Relaxed point defects in CaSiO3 (Cmcm)

Each is one defect in a periodic cell, named by the atoms that it adds and removes. Nearby atoms may have rearranged, and its site needn't be the most stable one. Unless it was free, the lattice is the bulk crystal's, which may come from another functional.

O in place of one Ca atom (Ca17O55Si18, charge -1, atomic moments summing to 0.9 μB), loosely relaxed in r2SCAN:
90
Lattice="0 0 9.8277 5.9248 -10.2139 0 5.9248 10.2139 0" pbc="T T T"
Ca 5.889 -3.38 0.032
Ca 9.752 -3.43 0.003
Ca 7.889 0.02 0.014
Ca 2.011 3.315 0.001
Ca 9.807 3.389 0.007
Ca 11.692 0.101 0.113
Ca 8.005 6.607 0.105
O 5.944 -5.495 1.043
O 1.863 1.151 0.954
O 5.992 8.17 0.987
O 3.806 -2.633 1.135
O 8.099 -2.348 1.082
O 9.691 1.064 1.074
O 6.168 1.43 1.109
O 3.707 4.421 1.088
O 8.066 4.429 1.062
Si 4.412 -2.002 2.448
O 4.644 -0.369 2.438
O 4.589 6.47 2.382
Si 5.921 7.463 2.418
O 4.564 -7.134 2.483
Si 5.909 -6.14 2.502
O 5.962 -2.651 2.507
Si 7.487 -2.005 2.505
O 7.282 -0.365 2.542
Si 5.948 0.648 2.467
Si 1.475 1.406 2.457
Si 10.258 1.435 2.511
O 5.883 4.154 2.467
Si 4.362 4.822 2.473
Si 7.418 4.766 2.467
O 7.222 6.425 2.46
O 5.849 -9.449 2.579
O 7.22 -7.152 2.611
O 2.156 0.981 3.829
O 5.858 -5.437 3.937
O 8.113 -2.374 3.919
O 3.81 -2.315 3.899
O 9.629 1.11 3.924
O 5.898 1.321 3.931
O 8.026 4.449 3.894
O 3.795 4.538 3.93
O 5.903 8.131 3.868
Ca 2.041 -3.403 4.822
Ca 5.901 -3.362 4.922
Ca 3.94 0.006 4.873
Ca 7.946 -0.008 4.95
Ca 2.06 3.402 4.935
Ca 5.932 3.402 4.95
Ca 9.787 3.424 4.9
Ca 5.927 10.204 4.882
Ca 9.829 -3.395 4.956
O 5.954 -8.179 5.906
O 5.971 -1.299 5.897
O 2.059 -1.114 5.868
O 3.804 2.335 5.914
O 8.053 2.429 5.932
O 8.096 -4.457 5.985
O 3.707 -4.383 5.974
O 9.81 -1.002 5.984
O 6.026 5.567 5.991
O 4.571 -6.458 7.238
Si 5.889 -7.46 7.329
Si 4.37 -4.815 7.345
O 5.898 -4.172 7.326
Si 1.559 -1.41 7.327
O 4.669 0.377 7.32
O 7.298 0.4 7.323
O 7.214 -6.462 7.36
Si 7.435 -4.81 7.383
Si 10.357 -1.357 7.432
Si 5.983 -0.636 7.364
Si 4.399 2.006 7.362
Si 7.472 2.045 7.356
O 5.937 2.674 7.355
O 4.621 7.199 7.432
Si 5.942 6.187 7.46
O 5.991 9.48 7.518
O 7.256 7.218 7.641
O 3.367 -1.573 8.357
O 6.206 -1.431 8.716
O 2.345 -0.696 8.664
O 3.779 2.573 8.692
O 5.807 -8.121 8.778
O 3.799 -4.557 8.803
O 8.015 -4.455 8.811
O 9.712 -0.991 8.83
O 8.094 2.387 8.771
O 5.891 5.445 8.868
Ca 5.766 3.331 9.817

O in place of one Ca atom (Ca17O55Si18, charge -3, atomic moments summing to 0.9 μB), loosely relaxed in r2SCAN:
90
Lattice="0 0 9.8277 5.9248 -10.2139 0 5.9248 10.2139 0" pbc="T T T"
Ca 1.976 3.385 0.013
Ca 5.714 3.435 0.033
Ca 9.823 3.312 0.065
O 1.711 1.278 1.026
O 8.049 4.416 1.04
O 6.086 -5.474 1.074
O 3.964 -2.749 1.131
O 8.081 -2.383 1.081
O 9.815 1.03 1.081
O 6.167 1.494 1.084
O 3.703 4.45 1.092
O 5.508 8.392 1.225
O 7.116 6.54 2.179
O 4.676 -0.393 2.314
O 4.597 -7.107 2.418
Si 4.469 -2.02 2.432
Si 5.953 0.65 2.407
Si 7.383 4.909 2.384
Si 5.917 -6.097 2.533
Si 7.526 -1.977 2.508
O 7.304 -0.341 2.452
Si 10.264 1.454 2.544
O 5.877 4.208 2.46
Si 4.327 4.811 2.501
Si 5.799 7.507 2.493
O 6.016 -2.629 2.626
Si 1.426 1.454 2.566
O 4.512 6.45 2.559
O 7.2 -7.109 2.805
O 5.832 -9.39 2.872
O 2.279 0.974 3.817
O 7.982 4.719 3.846
O 5.706 -5.345 3.92
O 3.803 -2.269 3.868
O 8.201 -2.261 3.916
O 5.883 1.276 3.892
O 9.398 1.314 3.855
O 3.761 4.4 3.92
O 5.981 8.017 4.004
Ca 9.664 3.547 4.792
Ca 2.065 -3.288 4.881
Ca 3.975 -0.025 4.944
Ca 7.96 -0.016 4.928
Ca 5.86 3.367 4.909
Ca 9.817 -3.417 4.994
Ca 5.83 -3.347 4.967
Ca 2.123 3.317 5.028
Ca 0.256 -0.113 5.069
O 6.19 -8.232 5.918
O 8.017 -4.432 5.936
O 5.904 -1.293 5.936
O 9.813 -0.938 5.928
O 7.949 2.574 5.929
O 3.735 -4.354 5.97
O 2.196 -1.04 5.979
O 3.904 2.306 5.977
O 5.626 5.323 6.037
O 4.668 -6.471 6.98
O 7.268 0.424 7.219
O 7.177 7.038 7.159
Si 5.951 -7.456 7.284
Si 4.39 -4.863 7.321
O 6.06 9.396 7.347
O 7.259 -6.424 7.397
Si 7.442 -4.771 7.376
O 5.894 -4.153 7.383
Si 10.429 -1.32 7.351
Si 5.96 -0.632 7.408
Si 7.482 2.056 7.357
Si 5.825 6.148 7.387
O 4.541 7.217 7.374
Si 1.843 -1.605 7.477
O 4.659 0.375 7.479
Si 4.427 1.998 7.462
O 5.957 2.668 7.555
O 3.408 -2.19 7.911
O 5.786 -8.059 8.747
O 9.762 -0.945 8.749
O 8.257 2.27 8.716
O 3.734 2.601 8.74
O 3.837 -4.845 8.803
O 8.069 -4.384 8.775
O 6.316 -1.382 8.757
O 5.854 5.573 8.886
O 1.778 -1.3 9.083
Ca 2.268 -3.488 9.73
Ca 5.938 -10.187 9.767
Ca 5.965 -3.365 9.823
Ca 9.809 -3.273 9.81
Ca 8.002 0.056 9.818

O in place of one Ca atom (Ca17O55Si18, charge +1, atomic moments summing to 0.9 μB), loosely relaxed in r2SCAN:
90
Lattice="0 0 9.8277 5.9248 -10.2139 0 5.9248 10.2139 0" pbc="T T T"
Ca 5.906 -3.405 0.022
Ca 9.801 -3.41 0.049
Ca 11.42 0.005 0.002
Ca 2.08 -3.536 0.073
O 1.914 0.962 0.669
O 6.012 -5.513 0.968
O 8.115 4.451 1.047
O 5.825 8.169 1.048
O 3.838 -2.57 1.087
O 8.06 -2.363 1.062
O 9.599 1.062 1.056
O 6.089 1.424 1.082
O 3.784 4.481 1.076
O 7.308 -7.343 2.249
O 5.878 -9.527 2.336
Si 1.498 1.235 2.329
O 4.651 -7.176 2.431
Si 6.022 -6.238 2.385
Si 4.413 -1.986 2.442
O 4.628 -0.35 2.406
Si 10.283 1.407 2.444
O 7.248 6.46 2.428
O 5.944 -2.646 2.539
Si 7.478 -2.009 2.494
O 7.272 -0.36 2.513
Si 5.944 0.645 2.464
O 5.952 4.154 2.454
Si 4.42 4.796 2.495
Si 7.476 4.805 2.453
O 4.605 6.449 2.542
Si 5.921 7.465 2.478
O 2.197 0.797 3.652
O 6.127 -5.574 3.835
O 8.115 -2.366 3.906
O 3.758 -2.273 3.872
O 9.76 1.055 3.896
O 5.91 1.327 3.918
O 3.844 4.404 3.924
O 8.089 4.481 3.883
O 5.989 8.147 3.927
Ca 2.061 -3.425 4.881
Ca 5.989 -3.431 4.891
Ca 9.853 -3.406 4.934
Ca 3.93 -0.002 4.913
Ca 7.985 -0.003 4.915
Ca 11.823 -0.001 4.909
Ca 2.067 3.432 4.943
Ca 5.984 3.431 4.932
Ca 9.841 3.406 4.89
O 5.999 -8.155 5.895
O 8.102 -4.479 5.945
O 3.834 -4.401 5.901
O 5.919 -1.328 5.903
O 9.779 -1.046 5.93
O 8.104 2.369 5.918
O 3.752 2.264 5.951
O 6.114 5.577 5.99
O 2.188 -0.812 6.16
Si 5.924 -7.464 7.339
O 4.61 -6.448 7.266
Si 4.42 -4.796 7.324
O 7.274 0.36 7.313
Si 7.471 2.01 7.332
O 5.935 2.644 7.291
O 7.251 -6.459 7.39
Si 7.478 -4.804 7.369
O 5.953 -4.154 7.354
Si 10.291 -1.398 7.385
Si 5.947 -0.649 7.359
O 4.629 0.342 7.413
Si 4.406 1.978 7.381
Si 6.019 6.237 7.443
O 4.654 7.185 7.404
Si 1.504 -1.245 7.494
O 5.889 9.528 7.509
O 7.31 7.334 7.573
O 3.794 -4.488 8.749
O 6.098 -1.431 8.738
O 3.827 2.559 8.737
O 5.823 -8.16 8.774
O 8.104 -4.449 8.781
O 9.6 -1.049 8.768
O 8.056 2.367 8.762
O 6.009 5.51 8.859
O 1.967 -1 9.145
O 2.79 0.002 9.816
Ca 7.835 0.001 9.825
Ca 5.893 3.403 9.8
Ca 9.802 3.41 9.772
Ca 2.07 3.533 9.75

O in place of one Si atom (Ca18O55Si17, charge -2), loosely relaxed in r2SCAN:
90
Lattice="0 0 9.8277 5.9248 -10.2139 0 5.9248 10.2139 0" pbc="T T T"
Ca 3.902 0.002 0.03
Ca 5.927 3.408 0.003
Ca 9.813 3.354 0.063
Ca 0.192 0.066 0.278
Ca 2.019 3.321 0.257
O 5.61 -5.394 0.997
O 3.774 -2.392 1.029
O 8.067 -2.359 1.038
O 9.488 1.182 1.045
O 5.893 1.306 1.015
O 8.057 4.438 1.027
O 3.869 4.485 0.998
O 5.981 8.069 0.984
O 2.21 1.048 1.215
O 5.932 -2.708 2.449
O 11.536 0.402 2.448
O 4.699 -7.255 2.457
O 7.363 -6.606 2.452
Si 5.868 -6.06 2.455
Si 4.398 -2.072 2.454
Si 7.45 -2.028 2.459
O 4.647 -0.442 2.456
O 7.243 -0.377 2.473
Si 5.914 0.62 2.459
Si 10.237 1.333 2.46
O 2.872 1.467 2.454
O 5.938 4.142 2.452
Si 4.411 4.813 2.456
Si 7.47 4.782 2.456
O 7.275 6.43 2.46
O 4.602 6.47 2.46
Si 5.952 7.443 2.457
O 2.209 1.042 3.686
O 5.614 -5.394 3.913
O 3.78 -2.396 3.88
O 8.059 -2.383 3.877
O 9.517 1.173 3.89
O 5.881 1.316 3.898
O 8.053 4.43 3.884
O 3.87 4.478 3.913
O 5.98 8.078 3.927
Ca 0.186 0.077 4.629
Ca 2.014 3.327 4.651
Ca 2.034 -3.443 4.917
Ca 5.898 -3.434 4.947
Ca 9.795 -3.393 4.936
Ca 3.902 0.007 4.879
Ca 7.954 0.002 4.923
Ca 5.93 3.413 4.908
Ca 9.818 3.359 4.852
O 6.003 -8.176 5.922
O 8.038 -4.441 5.949
O 5.895 -1.326 5.93
O 2.12 -0.926 5.946
O 3.704 2.32 5.935
O 6.008 5.492 5.939
O 3.734 -4.489 5.972
O 9.612 -1.123 5.963
O 7.985 2.407 5.952
Si 5.983 -7.501 7.378
O 4.621 -6.518 7.372
O 7.276 -6.468 7.408
Si 4.37 -4.874 7.369
Si 7.452 -4.833 7.375
O 5.898 -4.204 7.366
Si 10.291 -1.398 7.369
Si 1.489 -1.29 7.365
Si 5.891 -0.635 7.37
O 4.56 0.35 7.368
O 7.207 0.383 7.371
Si 4.305 1.998 7.369
Si 7.384 2.044 7.369
O 5.836 2.665 7.363
Si 5.983 6.199 7.371
O 4.631 7.154 7.377
O 7.273 7.253 7.37
O 5.869 9.491 7.354
O 5.977 -8.197 8.823
O 3.739 -4.481 8.765
O 8.038 -4.401 8.789
O 5.893 -1.325 8.81
O 9.632 -1.106 8.782
O 2.112 -0.918 8.786
O 3.72 2.322 8.81
O 7.979 2.411 8.787
O 6.016 5.485 8.798
Ca 2.033 -3.451 9.823
Ca 5.894 -3.432 9.789
Ca 9.798 -3.381 9.809
Ca 7.954 -0.002 9.82

O in place of one Si atom (Ca18O55Si17, charge -4), loosely relaxed in r2SCAN:
90
Lattice="0 0 9.8277 5.9248 -10.2139 0 5.9248 10.2139 0" pbc="T T T"
Ca 11.818 0.049 0.089
Ca 7.771 -6.803 0.221
Ca 4.036 -6.696 0.171
O 5.939 -5.66 0.243
O 3.758 -2.41 1.038
O 8.22 -2.209 1.039
O 2.059 0.678 1.01
O 9.754 0.926 1.048
O 5.866 1.346 0.986
O 7.989 4.525 0.995
O 3.746 4.568 0.987
O 5.932 8.147 1.013
O 5.998 -2.59 2.306
Si 4.44 -2.048 2.418
Si 7.507 -1.93 2.42
O 4.603 -0.389 2.429
O 7.245 -0.281 2.437
Si 5.886 0.658 2.425
O 5.865 4.158 2.36
Si 4.345 4.844 2.426
Si 7.399 4.807 2.436
O 4.572 6.497 2.429
O 5.924 -9.243 2.465
O 4.185 -7.124 2.489
Si 1.656 1.257 2.459
Si 10.268 1.511 2.463
O 2.017 2.8 2.516
O 7.221 6.468 2.482
Si 5.903 7.475 2.458
O 6.507 -5.105 3.59
O 3.892 -2.452 3.85
O 2.08 0.48 3.799
O 8.089 -2.244 3.86
O 9.735 0.909 3.869
O 5.856 1.36 3.858
O 7.898 4.455 3.899
O 3.879 4.556 3.915
O 5.884 8.133 3.913
Ca 7.845 -6.636 4.688
O 5.84 -5.668 4.806
Ca 11.811 0.055 4.798
Ca 9.798 3.429 4.76
Ca 5.981 -3.454 4.917
Ca 2.067 -3.408 4.886
Ca 9.772 -3.385 4.9
Ca 3.898 -0.043 4.907
Ca 7.975 0.022 4.904
Ca 5.832 3.417 4.894
O 5.946 -1.274 5.912
O 3.752 2.343 5.913
O 8.027 2.323 5.934
O 5.838 5.446 5.934
O 6.054 -8.25 5.958
O 3.609 -4.509 5.997
O 8.097 -4.336 5.993
O 2.326 -1.239 5.979
O 9.673 -1.037 5.956
O 5.995 9.401 7.224
Si 6 -7.469 7.349
O 4.627 -6.517 7.314
Si 4.356 -4.882 7.347
O 5.86 -4.153 7.326
Si 1.575 -1.492 7.341
Si 10.366 -1.372 7.336
O 7.292 -6.414 7.383
Si 7.421 -4.768 7.368
Si 5.911 -0.639 7.379
O 4.579 0.364 7.371
O 7.235 0.369 7.431
Si 4.333 2.019 7.357
Si 7.439 2.028 7.379
O 5.887 2.656 7.354
Si 5.873 6.141 7.362
O 7.218 7.086 7.363
O 4.592 7.188 7.365
O 6.005 -8.277 8.723
O 3.679 -4.472 8.726
O 8.07 -4.233 8.712
O 5.882 -1.357 8.8
O 2.164 -1.169 8.768
O 9.8 -0.972 8.758
O 3.747 2.364 8.79
O 8.037 2.404 8.797
O 5.844 5.462 8.805
Ca 5.907 -3.58 9.799
Ca 2.036 -3.436 9.81
Ca 9.802 -3.399 9.798
Ca 3.851 -0.063 9.793
Ca 8.037 0.036 9.812
Ca 5.866 3.408 9.804

O in place of one Si atom (Ca18O55Si17, charge -6), loosely relaxed in r2SCAN:
90
Lattice="0 0 9.8277 5.9248 -10.2139 0 5.9248 10.2139 0" pbc="T T T"
Ca 2.015 -3.476 0.048
Ca 3.937 -0.07 0.021
Ca 0.096 0.056 0.091
Ca 3.947 -6.73 0.166
Ca 7.758 -6.708 0.172
O 5.863 -5.654 0.207
Ca 8.027 -0.028 0.185
Ca 5.66 3.472 0.159
O 3.763 4.608 0.936
O 8.017 -2.273 1.036
O 2.174 0.768 1.04
O 9.913 0.819 1.021
O 5.576 1.371 1.027
O 7.918 4.502 1.011
O 5.969 8.16 1.016
O 3.83 -2.494 1.054
O 7.414 0.156 2.419
Si 10.344 1.455 2.439
O 10.092 3.02 2.426
O 5.776 4.17 2.446
O 4.507 6.608 2.434
O 6.028 -9.22 2.453
O 8.099 -4.42 2.54
O 5.959 -2.97 2.48
Si 7.634 -2.865 2.476
Si 4.506 -2.177 2.46
O 4.794 -0.564 2.461
Si 5.919 0.692 2.452
Si 1.724 1.379 2.459
O 1.962 2.951 2.493
Si 7.278 4.761 2.453
Si 3.735 5.096 2.473
O 7.19 6.452 2.474
Si 5.893 7.47 2.46
O 2.181 0.662 3.82
O 3.805 -2.5 3.853
O 8.045 -2.186 3.865
O 9.905 0.87 3.88
O 5.649 1.335 3.913
O 7.923 4.469 3.887
O 5.925 8.15 3.91
O 3.831 4.616 4.012
Ca 3.948 -6.772 4.718
Ca 7.761 -6.61 4.75
O 5.822 -5.656 4.699
Ca 8.014 0.022 4.695
Ca 0.085 0.057 4.808
Ca 5.703 3.458 4.761
Ca 9.735 -3.312 4.938
Ca 3.934 -0.06 4.914
Ca 7.926 6.724 4.876
Ca 5.774 -3.57 4.966
O 8.121 2.244 5.944
O 3.752 2.418 5.946
O 5.915 5.454 5.941
O 6.092 -8.268 5.99
O 3.596 -4.5 6.023
O 8.013 -4.257 5.985
O 5.754 -1.377 5.962
O 2.191 -1.156 5.968
O 9.679 -1.035 5.96
O 4.59 7.171 7.323
Si 6.009 -7.463 7.361
O 4.609 -6.554 7.37
O 7.275 -6.377 7.359
Si 4.314 -4.927 7.374
Si 7.373 -4.735 7.358
O 5.801 -4.163 7.376
Si 1.544 -1.456 7.378
Si 10.318 -1.386 7.359
Si 5.847 -0.656 7.38
O 7.193 0.29 7.358
O 4.551 0.407 7.4
Si 7.477 1.939 7.366
Si 4.373 2.074 7.366
O 5.948 2.633 7.354
Si 5.89 6.143 7.371
O 7.216 7.122 7.408
O 5.945 9.415 7.37
O 6.097 -8.269 8.732
O 3.587 -4.53 8.727
O 8.044 -4.23 8.7
O 5.799 -1.363 8.81
O 2.189 -1.125 8.783
O 9.689 -1.087 8.777
O 8.111 2.236 8.793
O 3.753 2.479 8.768
O 5.831 5.477 8.814
Ca 5.868 -3.561 9.79
Ca 9.759 -3.348 9.785

O in place of one Si atom (Ca18O55Si17, charge -1, atomic moments summing to 0.9 μB), loosely relaxed in r2SCAN:
90
Lattice="0 0 9.8277 5.9248 -10.2139 0 5.9248 10.2139 0" pbc="T T T"
Ca 5.927 3.425 0.003
Ca 9.815 3.39 0.05
Ca 7.909 -6.762 0.163
Ca 11.782 0.03 0.207
O 5.762 -5.436 0.991
O 3.792 -2.37 1.026
O 8.079 -2.353 1.032
O 9.551 1.175 1.029
O 5.909 1.319 1.012
O 3.855 4.455 1.006
O 8.069 4.477 1.028
O 5.915 8.075 0.986
O 2.211 0.78 1.291
O 5.939 -2.676 2.444
O 5.677 -9.722 2.455
O 4.664 -7.2 2.457
O 7.389 -6.806 2.459
Si 5.942 -6.124 2.455
Si 4.406 -2.039 2.453
Si 7.468 -2.017 2.455
O 4.638 -0.399 2.456
O 7.259 -0.363 2.465
Si 5.933 0.635 2.457
O 2.661 1.337 2.458
Si 10.271 1.376 2.457
O 5.948 4.153 2.45
Si 4.41 4.797 2.456
Si 7.473 4.814 2.456
O 4.583 6.45 2.459
O 7.26 6.463 2.462
Si 5.917 7.446 2.459
O 2.21 0.771 3.623
O 5.758 -5.43 3.916
O 3.803 -2.375 3.884
O 8.066 -2.372 3.88
O 9.561 1.173 3.891
O 5.903 1.324 3.9
O 3.862 4.449 3.907
O 8.061 4.468 3.885
O 5.913 8.08 3.929
Ca 11.787 0.035 4.706
Ca 7.912 -6.761 4.753
Ca 2.033 -3.407 4.923
Ca 5.903 -3.428 4.927
Ca 9.814 -3.397 4.924
Ca 7.954 0.036 4.918
Ca 5.932 3.428 4.909
Ca 9.816 3.395 4.863
Ca 3.964 -0.07 4.956
O 5.963 -8.167 5.916
O 8.064 -4.471 5.946
O 5.918 -1.319 5.928
O 2.146 -0.973 5.943
O 3.668 2.289 5.934
O 5.961 5.506 5.937
O 3.765 -4.453 5.963
O 9.668 -1.042 5.95
O 7.978 2.425 5.952
O 5.904 9.506 7.347
Si 5.955 -7.495 7.373
O 4.613 -6.488 7.369
O 7.26 -6.472 7.39
Si 4.387 -4.84 7.369
Si 7.46 -4.836 7.373
O 5.923 -4.182 7.364
Si 10.315 -1.359 7.367
Si 1.514 -1.309 7.367
Si 5.921 -0.631 7.371
O 4.575 0.341 7.372
O 7.224 0.396 7.375
Si 4.281 1.99 7.371
Si 7.376 2.062 7.371
O 5.814 2.66 7.366
Si 5.95 6.209 7.371
O 4.609 7.193 7.374
O 7.258 7.238 7.374
O 5.948 -8.181 8.824
O 3.771 -4.45 8.776
O 8.06 -4.449 8.795
O 5.915 -1.324 8.811
O 2.128 -0.957 8.795
O 9.693 -1.028 8.793
O 3.677 2.292 8.813
O 7.974 2.433 8.789
O 5.962 5.501 8.803
Ca 2.031 -3.415 9.818
Ca 5.9 -3.43 9.81
Ca 9.817 -3.394 9.819
Ca 3.958 -0.073 9.784
Ca 7.957 0.03 9.824

O in place of one Si atom (Ca18O55Si17, charge -3, atomic moments summing to 0.8 μB), loosely relaxed in r2SCAN:
90
Lattice="0 0 9.8277 5.9248 -10.2139 0 5.9248 10.2139 0" pbc="T T T"
Ca 11.821 0.029 0.088
Ca 7.776 -6.777 0.215
Ca 4.038 -6.713 0.195
O 5.931 -5.634 0.33
O 3.735 -2.388 1.032
O 9.744 0.966 1.049
O 5.867 1.346 0.997
O 3.771 4.549 1
O 8.006 4.518 1.005
O 5.911 8.115 1.015
O 8.206 -2.244 1.053
O 2.054 0.682 1.051
O 5.966 -2.6 2.31
Si 4.416 -2.031 2.412
Si 7.482 -1.949 2.426
O 4.588 -0.375 2.447
O 7.235 -0.3 2.446
Si 5.885 0.657 2.435
O 5.888 4.153 2.394
Si 4.358 4.818 2.447
Si 7.42 4.803 2.447
O 5.904 -9.301 2.482
O 4.249 -7.117 2.532
Si 1.613 1.298 2.469
Si 10.268 1.511 2.476
O 1.885 2.86 2.489
O 4.571 6.473 2.481
O 7.231 6.462 2.491
Si 5.903 7.459 2.468
O 6.681 -5.041 3.507
O 3.88 -2.442 3.851
O 8.033 -2.285 3.877
O 2.076 0.655 3.875
O 9.713 0.924 3.882
O 5.864 1.349 3.877
O 3.862 4.487 3.918
O 7.941 4.452 3.905
O 5.9 8.142 3.911
O 5.935 -5.647 4.46
Ca 2.022 3.356 4.722
Ca 11.794 0.044 4.815
Ca 9.785 3.374 4.787
Ca 2.056 -3.416 4.896
Ca 5.92 -3.366 4.939
Ca 9.771 -3.396 4.902
Ca 3.895 -0.036 4.915
Ca 7.958 0.019 4.907
Ca 5.878 3.414 4.902
O 5.992 -8.177 5.904
O 3.716 -4.505 5.918
O 8.062 -4.386 5.928
O 5.934 -1.287 5.936
O 9.656 -1.052 5.95
O 3.757 2.326 5.936
O 8.02 2.347 5.942
O 5.857 5.451 5.92
O 2.306 -1.216 5.971
O 5.973 9.411 7.209
Si 5.973 -7.473 7.342
O 4.617 -6.498 7.322
O 7.273 -6.429 7.348
Si 4.363 -4.861 7.33
Si 7.442 -4.784 7.338
O 5.882 -4.168 7.292
Si 1.558 -1.475 7.335
Si 10.349 -1.383 7.333
Si 5.919 -0.633 7.399
O 4.584 0.36 7.395
O 7.241 0.376 7.42
Si 4.34 2.012 7.384
Si 7.442 2.035 7.391
O 5.886 2.654 7.377
Si 5.879 6.141 7.354
O 7.222 7.096 7.351
O 4.587 7.177 7.353
O 5.991 -8.279 8.71
O 3.68 -4.428 8.69
O 8.094 -4.272 8.685
O 5.911 -1.349 8.819
O 2.126 -1.14 8.77
O 9.795 -0.989 8.762
O 3.727 2.366 8.802
O 8.054 2.411 8.801
O 5.857 5.459 8.795
Ca 5.913 -3.554 9.794
Ca 2.018 -3.431 9.805
Ca 9.813 -3.411 9.803
Ca 3.831 -0.053 9.807
Ca 8.035 0.028 9.823
Ca 5.881 3.418 9.823

O in place of one Si atom (Ca18O55Si17, charge +1, atomic moments summing to 0.9 μB), loosely relaxed in r2SCAN:
90
Lattice="0 0 9.8277 5.9248 -10.2139 0 5.9248 10.2139 0" pbc="T T T"
Ca 9.826 -3.403 0.014
Ca 5.967 3.416 0.004
Ca 2.051 3.516 0.005
O 5.88 -5.464 1.005
O 8.063 -2.363 1.031
O 3.781 -2.342 1.025
O 9.604 1.104 1.029
O 5.918 1.322 1.002
O 3.853 4.45 1.017
O 8.118 4.452 1.042
O 5.92 8.115 1
O 2.196 1.033 1.305
O 11.626 0.348 2.431
O 4.867 -7.326 2.462
O 7.514 -6.806 2.487
Si 5.984 -6.121 2.46
O 5.92 -2.661 2.452
Si 4.39 -2.008 2.455
Si 7.457 -2.015 2.456
O 4.602 -0.359 2.452
O 7.249 -0.361 2.458
Si 5.925 0.647 2.453
O 1.599 1.342 2.454
Si 10.27 1.332 2.454
O 5.97 4.157 2.461
Si 4.433 4.796 2.458
Si 7.501 4.811 2.457
O 4.609 6.448 2.458
O 7.272 6.46 2.452
Si 5.936 7.452 2.458
O 2.167 0.965 3.593
O 5.862 -5.442 3.902
O 8.059 -2.367 3.882
O 3.786 -2.339 3.888
O 9.63 1.09 3.89
O 5.913 1.324 3.903
O 3.85 4.451 3.898
O 8.12 4.457 3.873
O 5.926 8.111 3.919
Ca 2.04 -3.408 4.922
Ca 5.909 -3.395 4.92
Ca 9.823 -3.403 4.901
Ca 3.974 -0.075 4.937
Ca 7.917 -0.006 4.918
Ca 11.706 -0.031 4.921
Ca 5.964 3.416 4.909
Ca 9.814 3.395 4.949
Ca 2.052 3.52 4.928
O 5.954 -8.154 5.918
O 8.081 -4.462 5.948
O 5.922 -1.32 5.921
O 9.681 -1.049 5.944
O 2.111 -0.923 5.939
O 3.674 2.257 5.936
O 7.997 2.397 5.949
O 5.99 5.5 5.934
O 3.796 -4.44 5.953
Si 5.95 -7.471 7.369
O 4.619 -6.46 7.364
O 7.265 -6.451 7.374
Si 4.405 -4.805 7.371
Si 7.466 -4.8 7.374
O 5.938 -4.148 7.373
Si 10.292 -1.405 7.367
Si 1.519 -1.305 7.369
Si 5.924 -0.646 7.372
O 4.573 0.312 7.374
O 7.234 0.371 7.377
Si 4.299 1.957 7.371
Si 7.388 2.033 7.369
O 5.827 2.635 7.37
Si 5.97 6.2 7.371
O 4.61 7.165 7.37
O 7.273 7.247 7.372
O 5.883 9.49 7.36
O 5.943 -8.156 8.818
O 8.081 -4.461 8.799
O 3.797 -4.449 8.792
O 5.92 -1.33 8.818
O 9.689 -1.044 8.793
O 2.097 -0.916 8.803
O 3.67 2.262 8.803
O 8.001 2.41 8.783
O 5.99 5.504 8.811
Ca 2.039 -3.418 9.82
Ca 5.912 -3.404 9.824
Ca 3.969 -0.079 9.802
Ca 7.916 -0.013 9.82
Ca 11.711 -0.035 9.804
Ca 9.815 3.394 9.791

Ca in place of one O atom (Ca19O53Si18, charge +2), loosely relaxed in r2SCAN:
90
Lattice="0 0 9.8277 5.9248 -10.2139 0 5.9248 10.2139 0" pbc="T T T"
Ca 5.907 -3.458 0.028
Ca 9.823 3.408 0.012
O 6.053 -5.632 1.03
O 8.032 -2.406 1.027
O 3.742 -2.306 1.029
O 9.673 0.977 1.028
O 8.055 4.465 1.03
O 5.901 8.16 1.005
O 5.855 1.395 1.081
O 2.218 1.467 1.146
O 3.759 4.336 1.108
O 5.896 -9.49 2.457
O 4.502 -7.195 2.457
Si 5.998 -6.385 2.458
O 5.885 -2.647 2.457
Si 7.447 -2.069 2.457
Si 4.353 -1.988 2.456
O 7.297 -0.389 2.457
O 4.607 -0.327 2.455
Si 6.008 0.582 2.456
Si 10.248 1.358 2.457
Si 1.291 1.724 2.456
Ca 3.981 2.285 2.456
O 5.911 4.212 2.457
Si 7.463 4.833 2.457
Si 4.396 4.906 2.455
O 4.55 6.518 2.46
O 7.232 6.48 2.457
Si 5.92 7.504 2.457
O 5.853 1.394 3.831
O 2.218 1.466 3.766
O 3.754 4.329 3.797
O 6.052 -5.631 3.884
O 8.032 -2.405 3.887
O 3.743 -2.303 3.884
O 9.672 0.978 3.885
O 8.054 4.465 3.884
O 5.903 8.16 3.91
Ca 5.906 -3.458 4.885
Ca 2.024 -3.377 4.923
Ca 9.799 -3.362 4.949
Ca 11.696 -0.002 4.941
Ca 9.822 3.407 4.902
Ca 7.95 -0.066 4.95
Ca 3.834 -0.026 4.991
Ca 6.1 3.434 4.994
Ca 2.015 3.469 5.08
O 5.887 -8.14 5.929
O 3.785 -4.434 5.935
O 5.91 -1.348 5.914
O 9.669 -1.094 5.943
O 2.054 -0.951 5.941
O 3.816 2.343 5.944
O 8.081 2.32 5.942
O 5.953 5.506 5.925
O 8.065 -4.445 5.951
Si 5.873 -7.454 7.37
O 4.561 -6.439 7.37
O 7.202 -6.431 7.37
Si 4.373 -4.784 7.37
Si 7.435 -4.77 7.37
O 5.909 -4.132 7.369
Si 10.276 -1.424 7.371
Si 1.473 -1.328 7.37
Si 5.921 -0.681 7.371
O 4.602 0.337 7.37
O 7.265 0.311 7.371
Si 4.418 1.998 7.37
Si 7.487 1.96 7.371
O 5.961 2.632 7.371
Si 5.942 6.189 7.37
O 4.584 7.149 7.371
O 7.245 7.226 7.369
O 5.849 9.488 7.371
O 5.887 -8.14 8.811
O 3.786 -4.434 8.806
O 8.063 -4.444 8.789
O 5.909 -1.349 8.826
O 9.669 -1.094 8.798
O 2.054 -0.953 8.801
O 3.815 2.342 8.796
O 8.082 2.321 8.799
O 5.955 5.506 8.815
Ca 3.834 -0.027 9.75
Ca 6.1 3.435 9.747
Ca 2.015 3.47 9.661
Ca 2.024 -3.379 9.818
Ca 9.798 -3.364 9.792
Ca 7.951 -0.066 9.791
Ca 11.696 -0.002 9.8
